Relaxed point defects in Tm6Ni16Si7 (Fm-3m)

Each is one defect in a periodic cell, named by the atoms that it adds and removes. Nearby atoms may have rearranged, and its site needn't be the most stable one. Unless it was free, the lattice is the bulk crystal's, which may come from another functional.

One interstitial C atom (CNi16Si7Tm6), relaxed in r2SCAN with the lattice free:
30
Lattice="5.8003 0 -5.8003 -5.8003 -5.8003 0 0 5.8003 -5.8003" pbc="T T T"
Ni 2.007 2.06 -9.659
Ni 3.799 3.851 -9.659
Tm 0.003 0.056 -9.282
Ni 3.799 2.06 -7.868
Ni 2.007 3.851 -7.868
Ni -1.397 -1.344 -7.263
Ni 1.403 -1.344 -7.263
Ni -1.397 1.456 -7.263
Ni 1.403 1.456 -7.263
Tm 0.003 -3.363 -5.863
Tm -3.416 0.056 -5.863
Si 0.003 0.056 -5.863
Tm 3.421 0.056 -5.863
Si 2.903 2.956 -5.863
Tm 0.003 3.474 -5.863
Ni -1.397 -1.344 -4.463
Ni 1.403 -1.344 -4.463
Ni -1.397 1.456 -4.463
Ni 1.403 1.456 -4.463
Ni -2.002 -3.74 -3.859
Ni -3.793 -1.949 -3.859
Si 0.003 -2.845 -2.963
Si -2.898 0.056 -2.963
Si 2.903 0.056 -2.963
Si 0.003 2.956 -2.963
Tm 0.003 0.056 -2.445
Ni -3.793 -3.74 -2.067
Ni -2.002 -1.949 -2.067
Si -2.898 -2.845 -0.063
C 0.003 0.056 -0.063
